Relaxed crystal structures

LaPO4 (P6422), relaxed in r2SCAN:
{"group": "P6_422", "cell": {"a": 7.239, "c": 6.464}, "sites": [["La", "3c", 0.5, 0, 0], ["P", "3d", 0.5, 0, 0.5], ["O", "12k", 0.136, 0.4477, 0.6878]]}

PbPO3F (P31), relaxed in r2SCAN:
{"group": "P3_1", "cell": {"a": 7.361, "c": 6.916}, "sites": [["Pb", "3a", 0.5049, 0.0295, 0.3333], ["P", "3a", 0.4307, 0.0123, 0.8006], ["O", "3a", 0.606, 0.1453, 0.6579], ["O", "3a", 0.3909, 0.1365, 0.9519], ["O", "3a", 0.2433, 0.8422, 0.6975], ["F", "3a", 0.5256, 0.8964, 0.9262]]}

BiPO4 (C2), relaxed in r2SCAN:
{"group": "C2", "cell": {"a": 7.84, "b": 5.086, "c": 5.032, "beta": 125.96}, "sites": [["Bi", "2a", 0, 0, 0], ["P", "2b", 0, 0.464, 0.5], ["O", "4c", 0.114, 0.2913, 0.8141], ["O", "4c", 0.1713, 0.6349, 0.5295]]}

BiPO4 (Cm), relaxed in r2SCAN:
{"group": "Cm", "cell": {"a": 7.18, "b": 6.992, "c": 4.633, "beta": 136.31}, "sites": [["Bi", "2a", 0, 0, 0], ["P", "2a", 0.5362, 0, 0.032], ["O", "2a", 0.8328, 0, 0.2515], ["O", "2a", 0.5636, 0, 0.3941], ["O", "4b", 0.3804, 0.1772, 0.7561]]}

PbPO3F (Cc), relaxed in r2SCAN:
{"group": "Cc", "cell": {"a": 6.978, "b": 12.44, "c": 5.697, "beta": 136.09}, "sites": [["Pb", "4a", 0.51, 0.8863, 0.015], ["P", "4a", 0.0426, 0.8923, 0.122], ["O", "4a", 1.1305, 0.8277, 0.411], ["O", "4a", 0.7779, 0.9556, 0.9331], ["O", "4a", 0.2681, 0.9563, 0.1993], ["F", "4a", -0.039, 0.8081, 0.8525]]}

TlPO2F2 (I41), relaxed in r2SCAN:
{"group": "I4_1", "cell": {"a": 5.59, "c": 13.287}, "sites": [["P", "4a", 0, 0, 0], ["Tl", "4a", 0, 0, 0.4601], ["O", "8b", 0.2214, 0.0743, 0.0518], ["F", "8b", 0.0649, 0.7987, 0.9212]]}

BiPO4 (C2), relaxed in PBEsol:
{"group": "C2", "cell": {"a": 7.82, "b": 5.035, "c": 5.006, "beta": 126.61}, "sites": [["Bi", "2a", 0, 0, 0], ["P", "2b", 0, 0.4731, 0.5], ["O", "4c", 0.125, 0.2985, 0.8203], ["O", "4c", 0.168, 0.6473, 0.5153]]}
